Relaxed structures: Cmcm Hf3AlN(001) on P21/m Ir4Si5(100)

5 cells of Hf3AlN(001) on 2 of Ir4Si5(100), with [310] along [010]; the film is strained by +0.2% and −4.6% in the plane and +1.7% along its normal. The learned potential PET-MAD placed the film on the substrate, for up to three pairs of terminations. DFT then relaxed up to 6 Å on each side of the interface, with the rest of the substrate held and the rest of the film rigid, and the same atoms of each slab alone.

The interface (15 Al, 45 Hf, 32 Ir, 15 N and 40 Si atoms), relaxed in r2SCAN+rVV10:
147
Lattice="-7.2229 0 0 -3.6115 -12.3462 0 0 0 38.4" pbc="T T F"
Si -6.321 -8.64 7.229
Si -2.71 -8.64 7.229
Ir -8.128 -7.08 7.662
Ir -4.517 -7.08 7.662
Si -6.32 -3.2 7.835
Si -2.708 -3.2 7.835
Ir -8.124 -9.91 8.498
Ir -4.513 -9.91 8.498
Ir -8.128 -4.429 8.625
Ir -4.516 -4.429 8.625
Ir -4.515 -1.608 8.723
Ir -0.903 -1.608 8.723
Si -6.321 -6.13 8.956
Si -2.709 -6.13 8.956
Si -8.126 -7.977 9.761
Si -4.515 -7.977 9.761
Si -8.126 -11.812 9.884
Si -4.515 -11.812 9.884
Si -9.931 -9.879 10.068
Si -6.319 -9.879 10.068
Si -6.319 -1.223 10.088
Si -2.707 -1.223 10.088
Si -8.127 -3.126 10.682
Si -4.515 -3.126 10.682
Ir -6.321 -4.844 11.001
Ir -2.71 -4.844 11.001
Ir -6.322 -7.647 11.122
Ir -2.711 -7.647 11.122
Ir -9.934 -11.746 11.629
Ir -6.323 -11.746 11.629
Si -8.126 -5.947 12.15
Si -4.515 -5.947 12.15
Ir -6.322 -2.273 12.166
Ir -2.711 -2.273 12.166
Si -9.931 -9.544 12.624
Si -6.32 -9.544 12.624
Si -4.508 -0.737 12.87
Si -0.919 -0.746 12.936
Si -6.304 -4.364 13.398
Si -2.706 -4.375 13.381
Ir -4.516 -8.05 13.468
Ir -8.107 -8.042 13.497
Ir -8.101 -10.873 13.998
Ir -4.538 -10.903 14.039
Ir -4.456 -2.667 14.365
Ir -4.489 -5.494 14.534
Ir -8.118 -5.44 14.505
Ir -1.046 -2.618 14.491
Si -6.319 -7.158 14.865
Si -2.679 -7.228 14.912
Si -4.538 -0.453 15.377
Si -4.497 -9.068 15.58
Si -6.307 -2.283 15.592
Si -0.988 -0.423 15.571
Si -6.332 -10.856 15.732
Si -9.898 -10.815 15.707
Si -8.031 -9.018 15.681
Si -2.848 -2.344 15.929
Si -4.567 -4.309 16.511
Si -8.114 -4.084 16.484
Ir -6.442 -5.951 16.914
Ir -2.55 -5.799 16.888
Ir -2.716 -8.713 16.997
Ir -6.273 -0.411 17.028
Ir -6.172 -8.862 17.167
Ir -2.972 -0.368 17.201
Si -4.456 -7.017 17.638
Ir -6.266 -3.176 17.769
Si -1.093 -1.744 17.904
Ir -3.118 -3.213 18.164
Si -8.194 -6.436 18.497
Si -4.826 -1.449 18.685
Al -5.77 -10.719 19.124
Al -7.924 -8.684 19.418
Al -3.184 -5.631 19.457
Al -7.152 -0.732 19.645
Hf -8.614 -11.314 19.689
Hf -3.603 -8.684 19.706
Hf -5.876 -6.505 19.78
Hf -8.013 -3.783 19.786
Al -5.14 -3.732 19.866
Hf -2.624 -1.147 20.051
Hf -8.306 -6.399 21.45
Hf -3.926 -11.257 21.607
Hf -6.073 -8.89 21.587
Hf -5.299 -1.427 21.618
Hf -3.136 -3.848 21.694
N -8.982 -11.546 21.944
N -3.927 -9.099 21.953
N -6.141 -6.653 21.998
N -8.241 -4.2 22.008
N -3.18 -1.672 22.095
Hf -9.02 -9.386 22.258
Hf -3.981 -6.932 22.269
Hf -6.153 -4.489 22.339
Hf -6.865 -11.827 22.416
Hf -0.998 -1.982 22.372
Al -4.797 -12.189 24.244
Hf -9.299 -11.89 24.202
Al -7.012 -9.702 24.216
Hf -4.241 -9.416 24.207
Al -9.159 -7.281 24.178
Hf -6.419 -6.965 24.206
Al -4.099 -4.806 24.219
Hf -1.355 -4.498 24.232
Al -6.228 -2.342 24.238
Hf -3.507 -2.021 24.246
Hf -6.856 -11.853 26.115
Hf -9.023 -9.384 26.115
Hf -3.967 -6.914 26.115
Hf -6.134 -4.445 26.115
Hf -1.078 -1.976 26.115
N -8.986 -11.578 26.466
N -3.93 -9.108 26.466
N -6.096 -6.639 26.466
N -8.263 -4.17 26.466
N -3.207 -1.701 26.466
Hf -3.894 -11.309 26.801
Hf -6.061 -8.84 26.801
Hf -8.228 -6.371 26.801
Hf -3.172 -3.901 26.801
Hf -5.339 -1.432 26.801
Hf -8.664 -11.268 28.696
Al -5.901 -10.935 28.717
Hf -3.608 -8.798 28.696
Al -8.068 -8.465 28.717
Hf -5.775 -6.329 28.696
Al -3.011 -5.996 28.717
Hf -7.942 -3.86 28.696
Al -5.178 -3.527 28.717
Hf -2.886 -1.391 28.696
Al -7.345 -1.058 28.717
Hf -3.864 -11.293 30.604
Hf -6.03 -8.824 30.604
Hf -8.197 -6.355 30.604
Hf -3.141 -3.886 30.604
Hf -5.308 -1.416 30.604
N -8.935 -11.539 31.052
N -3.879 -9.069 31.052
N -6.046 -6.6 31.052
N -8.213 -4.131 31.052
N -3.156 -1.662 31.052
Hf -6.834 -11.844 31.229
Hf -9.001 -9.375 31.229
Hf -3.945 -6.905 31.229
Hf -6.112 -4.436 31.229
Hf -1.056 -1.967 31.229

The strained slab of Cmcm Hf3AlN(001) alone (15 Al, 45 Hf and 15 N atoms), relaxed in r2SCAN+rVV10:
75
Lattice="-7.2229 0 0 -3.6115 -12.3462 0 0 0 25.6" pbc="T T F"
Al -5.951 -11.003 6.97
Al -8.118 -8.534 6.97
Al -3.062 -6.064 6.97
Al -5.229 -3.595 6.969
Al -7.396 -1.125 6.97
Hf -8.736 -11.325 7.275
Hf -3.68 -8.855 7.275
Hf -5.847 -6.386 7.275
Hf -8.014 -3.917 7.275
Hf -2.958 -1.448 7.275
Hf -3.984 -11.382 8.991
Hf -6.151 -8.913 8.991
Hf -8.318 -6.444 8.991
Hf -3.261 -3.974 8.991
Hf -5.428 -1.505 8.991
N -9.054 -11.647 9.409
N -3.998 -9.178 9.409
N -6.165 -6.708 9.409
N -8.332 -4.239 9.409
N -3.276 -1.77 9.409
Hf -6.925 -11.939 9.759
Hf -9.091 -9.47 9.759
Hf -4.035 -7.001 9.759
Hf -6.202 -4.532 9.759
Hf -1.146 -2.062 9.759
Al -4.881 -12.27 11.632
Hf -9.368 -11.966 11.627
Al -7.048 -9.801 11.632
Hf -4.312 -9.497 11.628
Al -9.215 -7.332 11.632
Hf -6.478 -7.027 11.627
Al -4.159 -4.863 11.632
Hf -1.422 -4.558 11.628
Al -6.325 -2.394 11.632
Hf -3.589 -2.089 11.627
Hf -6.926 -11.924 13.525
Hf -9.093 -9.455 13.525
Hf -4.037 -6.985 13.525
Hf -6.204 -4.516 13.525
Hf -1.148 -2.047 13.525
N -9.056 -11.649 13.876
N -4 -9.179 13.876
N -6.167 -6.71 13.876
N -8.334 -4.241 13.876
N -3.278 -1.772 13.876
Hf -3.964 -11.38 14.21
Hf -6.131 -8.911 14.21
Hf -8.298 -6.442 14.21
Hf -3.242 -3.972 14.21
Hf -5.409 -1.503 14.21
Hf -8.734 -11.338 16.105
Al -5.971 -11.006 16.126
Hf -3.678 -8.869 16.105
Al -8.138 -8.536 16.126
Hf -5.845 -6.4 16.105
Al -3.082 -6.067 16.126
Hf -8.012 -3.931 16.105
Al -5.249 -3.598 16.126
Hf -2.956 -1.461 16.105
Al -7.416 -1.129 16.126
Hf -3.934 -11.364 18.013
Hf -6.101 -8.895 18.013
Hf -8.268 -6.426 18.013
Hf -3.212 -3.957 18.013
Hf -5.378 -1.487 18.013
N -9.005 -11.61 18.462
N -3.949 -9.14 18.462
N -6.116 -6.671 18.462
N -8.283 -4.202 18.462
N -3.227 -1.733 18.462
Hf -6.905 -11.915 18.638
Hf -9.072 -9.445 18.638
Hf -4.016 -6.976 18.638
Hf -6.182 -4.507 18.638
Hf -1.126 -2.038 18.638

The interface (15 Al, 45 Hf, 32 Ir, 15 N and 40 Si atoms), relaxed in r2SCAN+rVV10:
147
Lattice="-7.2229 0 0 -3.6115 -12.3462 0 0 0 38.4" pbc="T T F"
Si -6.321 -8.64 7.048
Si -2.71 -8.64 7.048
Ir -8.128 -7.08 7.481
Ir -4.517 -7.08 7.481
Si -6.32 -3.2 7.654
Si -2.708 -3.2 7.654
Ir -8.124 -9.91 8.317
Ir -4.513 -9.91 8.317
Ir -8.128 -4.429 8.444
Ir -4.516 -4.429 8.444
Ir -4.515 -1.608 8.542
Ir -0.903 -1.608 8.542
Si -6.321 -6.13 8.775
Si -2.709 -6.13 8.775
Si -8.126 -7.977 9.58
Si -4.515 -7.977 9.58
Si -8.126 -11.812 9.704
Si -4.515 -11.812 9.704
Si -9.931 -9.879 9.887
Si -6.319 -9.879 9.887
Si -6.319 -1.223 9.907
Si -2.707 -1.223 9.907
Si -8.127 -3.126 10.501
Si -4.515 -3.126 10.501
Ir -6.321 -4.844 10.82
Ir -2.71 -4.844 10.82
Ir -6.322 -7.647 10.941
Ir -2.711 -7.647 10.941
Ir -9.934 -11.746 11.448
Ir -6.323 -11.746 11.448
Si -8.126 -5.947 11.969
Si -4.515 -5.947 11.969
Ir -6.322 -2.273 11.985
Ir -2.711 -2.273 11.985
Si -9.931 -9.544 12.443
Si -6.32 -9.544 12.443
Si -0.908 -0.773 12.711
Si -4.516 -0.745 12.727
Ir -4.514 -8.014 13.248
Si -6.292 -4.357 13.231
Si -2.689 -4.367 13.229
Ir -8.115 -8.052 13.296
Ir -8.114 -10.897 13.829
Ir -4.539 -10.904 13.758
Ir -4.512 -2.613 14.236
Ir -8.085 -5.458 14.341
Ir -0.947 -2.66 14.302
Ir -4.478 -5.464 14.37
Si -6.322 -7.206 14.735
Si -2.674 -7.168 14.718
Si -4.52 -9.079 15.296
Si -4.532 -0.421 15.318
Si -0.974 -0.446 15.252
Si -8.126 -9.063 15.436
Si -9.962 -10.834 15.469
Si -6.316 -10.848 15.52
Si -6.298 -2.318 15.579
Si -2.774 -2.315 15.652
Si -4.494 -4.408 16.422
Si -8.06 -4.07 16.378
Ir -6.247 -8.76 16.759
Ir -2.803 -8.733 16.785
Ir -6.429 -5.919 16.801
Ir -2.383 -5.841 16.825
Ir -6.436 -0.363 16.877
Ir -2.732 -0.361 17.002
Si -4.345 -6.9 17.526
Ir -6.084 -3.212 17.794
Ir -2.959 -3.183 17.792
Si -8.15 -7.407 17.856
Si -0.903 -1.699 17.969
Si -4.703 -1.267 18.161
Hf -8.654 -11.088 19.303
Hf -3.618 -8.715 19.483
Hf -5.917 -6.363 19.545
Hf -7.934 -3.886 19.576
Hf -2.861 -5.777 19.827
Hf -2.696 -1.332 19.863
N -3.494 -10.866 19.955
N -4.84 -0.977 19.989
N -5.691 -8.505 20.059
N -2.791 -3.576 20.092
Hf -7.005 -0.711 20.131
N -7.969 -5.913 20.157
Hf -5.633 -10.655 20.263
Hf -4.908 -3.241 20.32
Hf -7.848 -8.266 20.375
Al -2.703 -7.725 22.136
Al -4.726 -5.43 22.115
Hf -3.161 -10.56 22.193
Al -7.663 -10.362 22.176
Hf -5.392 -8.174 22.236
Hf -7.529 -5.662 22.237
Al -6.999 -2.848 22.154
Hf -4.625 -0.72 22.215
Al -1.819 -0.401 22.225
Hf -2.509 -3.232 22.261
Hf -7.84 -8.181 24.032
Hf -4.944 -3.259 24.036
Hf -5.646 -10.654 24.083
Hf -2.763 -5.707 24.131
Hf -7.083 -0.762 24.114
N -3.521 -10.94 24.465
N -5.688 -8.47 24.465
N -7.855 -6.001 24.465
N -2.799 -3.532 24.465
N -4.966 -1.063 24.465
Hf -8.614 -11.214 24.816
Hf -3.558 -8.745 24.816
Hf -5.725 -6.275 24.816
Hf -7.892 -3.806 24.816
Hf -2.836 -1.337 24.816
Al -6.575 -11.561 26.695
Hf -3.833 -11.248 26.705
Al -8.741 -9.092 26.695
Hf -6 -8.778 26.705
Al -3.685 -6.623 26.695
Hf -8.167 -6.309 26.705
Al -5.852 -4.154 26.695
Hf -3.111 -3.84 26.705
Al -0.796 -1.685 26.695
Hf -5.278 -1.371 26.705
Hf -8.602 -11.205 28.586
Hf -3.546 -8.736 28.586
Hf -5.713 -6.267 28.586
Hf -7.88 -3.798 28.586
Hf -2.824 -1.328 28.586
N -3.513 -10.932 28.907
N -5.68 -8.463 28.907
N -7.847 -5.994 28.907
N -2.791 -3.524 28.907
N -4.958 -1.055 28.907
Hf -5.648 -10.662 29.311
Hf -7.815 -8.193 29.311
Hf -2.759 -5.723 29.311
Hf -4.926 -3.254 29.311
Hf -7.093 -0.785 29.311
Hf -3.171 -10.582 31.056
Hf -5.338 -8.113 31.056
Hf -7.505 -5.644 31.056
Hf -2.449 -3.174 31.056
Hf -4.616 -0.705 31.056
Al -7.589 -10.249 31.364
Al -2.533 -7.78 31.364
Al -4.7 -5.31 31.364
Al -6.867 -2.841 31.364
Al -1.811 -0.372 31.364

The strained slab of Cmcm Hf3AlN(001) alone (15 Al, 45 Hf and 15 N atoms), relaxed in r2SCAN+rVV10:
75
Lattice="-7.2229 0 0 -3.6115 -12.3462 0 0 0 25.6" pbc="T T F"
Hf -8.596 -11.108 6.924
Hf -3.539 -8.639 6.924
Hf -5.706 -6.169 6.924
Hf -7.873 -3.7 6.924
Hf -2.817 -1.231 6.924
N -3.478 -10.809 7.138
N -5.645 -8.34 7.138
N -7.812 -5.871 7.138
N -2.756 -3.402 7.138
N -4.922 -0.932 7.138
Hf -5.625 -10.562 7.631
Hf -7.791 -8.093 7.631
Hf -2.735 -5.624 7.631
Hf -4.902 -3.155 7.631
Hf -7.069 -0.685 7.631
Hf -3.219 -10.541 9.488
Al -7.696 -10.23 9.462
Hf -5.385 -8.072 9.488
Al -2.639 -7.761 9.462
Hf -7.552 -5.603 9.488
Al -4.806 -5.292 9.462
Hf -2.496 -3.133 9.488
Al -6.973 -2.822 9.462
Hf -4.663 -0.664 9.488
Al -1.917 -0.353 9.462
Hf -5.679 -10.592 11.361
Hf -7.846 -8.123 11.361
Hf -2.79 -5.654 11.361
Hf -4.957 -3.185 11.361
Hf -7.123 -0.716 11.361
N -3.543 -10.878 11.732
N -5.71 -8.409 11.732
N -7.877 -5.94 11.732
N -2.821 -3.471 11.732
N -4.988 -1.001 11.732
Hf -8.636 -11.153 12.082
Hf -3.58 -8.684 12.082
Hf -5.747 -6.214 12.082
Hf -7.914 -3.745 12.082
Hf -2.858 -1.276 12.082
Al -6.596 -11.5 13.961
Hf -3.855 -11.187 13.971
Al -8.763 -9.031 13.961
Hf -6.022 -8.717 13.971
Al -3.707 -6.562 13.961
Hf -8.189 -6.248 13.971
Al -5.874 -4.093 13.961
Hf -3.133 -3.779 13.971
Al -0.818 -1.623 13.961
Hf -5.3 -1.31 13.971
Hf -8.624 -11.144 15.852
Hf -3.568 -8.675 15.852
Hf -5.735 -6.206 15.852
Hf -7.902 -3.736 15.852
Hf -2.846 -1.267 15.852
N -3.535 -10.871 16.173
N -5.702 -8.402 16.173
N -7.869 -5.932 16.173
N -2.813 -3.463 16.173
N -4.98 -0.994 16.173
Hf -5.67 -10.601 16.577
Hf -7.837 -8.131 16.577
Hf -2.781 -5.662 16.577
Hf -4.947 -3.193 16.577
Hf -7.114 -0.724 16.577
Hf -3.193 -10.521 18.322
Hf -5.36 -8.052 18.322
Hf -7.527 -5.582 18.322
Hf -2.471 -3.113 18.322
Hf -4.638 -0.644 18.322
Al -7.611 -10.188 18.63
Al -2.555 -7.718 18.63
Al -4.722 -5.249 18.63
Al -6.889 -2.78 18.63
Al -1.833 -0.311 18.63
